Crystal record: Sr4SbNBr2 (P21/m)

Sr4SbNBr2 was built from Sr2SbBr (R-3m; itself a constructed crystal) by making a 2 + 2 superlattice of Sb and Bi (10-10) planes ({211} on the underlying cubic axes), then replacing Bi by N.

Method
The geometry is from HSE06 (VASP, 520 eV cutoff) under symmetry constraints. Values from r2SCAN (VASP) follow a separate relaxation.

Computing times, on virtual CPUs of a shared Intel Xeon server
Method | k-points | One run
HSE06 (VASP) | 3×2×1 | 9.1 min on 12 CPUs
r2SCAN (VASP) | 5×3×2 | 4.7 min on 6 CPUs
HSEsol (VASP) | 3×2×1 | 3.7 min on 12 CPUs
One run is the wall time to compute the 16-atom cell from scratch, at fixed geometry with those k-points, plus any analysis of its bands, orbitals and charges, which differs between methods. Semilocal runs correct the energies, forces and stresses of HSE06 (VASP) for a coarse k-mesh, and a single run's time leaves them out.

An atom moved by 0.9 Å as the cell relaxed, so its bonds may not be those that it was built with. Spin-orbit coupling is left out of the properties listed below, though the crystal holds Sb. The formation energy's elemental references include the Br2 molecule. The HSE06 k-mesh is coarse, which can put its gap about 0.1 eV off.

Structure
{"space_group": "P21/m (No. 11)", "abc_angstrom": [9.029, 4.342, 12.985], "angles": [90, 92.28, 90], "sites": [["Br", "2e", 0.1446, 0.25, 0.6655], ["Br", "2e", 0.6225, 0.25, 0.1149], ["Sr", "2e", 0.6046, 0.25, 0.3816], ["Sr", "2e", 0.0876, 0.25, 0.9122], ["Sr", "2e", 0.3092, 0.75, 0.1196], ["Sr", "2e", 0.1069, 0.25, 0.3038], ["N", "2e", 0.1104, 0.25, 0.1063], ["Sb", "2e", 0.3483, 0.75, 0.3678]]}

Stability
At 0 K, the machine-learned potential PET-OMat-S finds it unstable, with imaginary vibration at the zone centre (down to 34i cm⁻¹).

Properties
Property | Method and value
Band gap (eV) | HSE06 gives 1.04, r2SCAN gives 0.80
Formation energy (eV/atom) | HSE06 gives −1.436, r2SCAN gives −1.593
Volume per atom (Å³) | HSE06 gives 31.79, r2SCAN gives 31.69
Harmonic-mean electron mass (m_e) | r2SCAN gives 0.440

In HSE06 the gap is direct; the valence edge is mainly Sb p. Local-orbital AM05 in the program SIESTA disagrees on the harmonic-mean electron mass, giving 0.234 m_e. vdW-DF3-opt2 typically makes a semiconductor's gap 1.2 eV too narrow. VdW-DF3-opt2 in the program Quantum ESPRESSO disagrees on the band gap, giving 0.33 eV.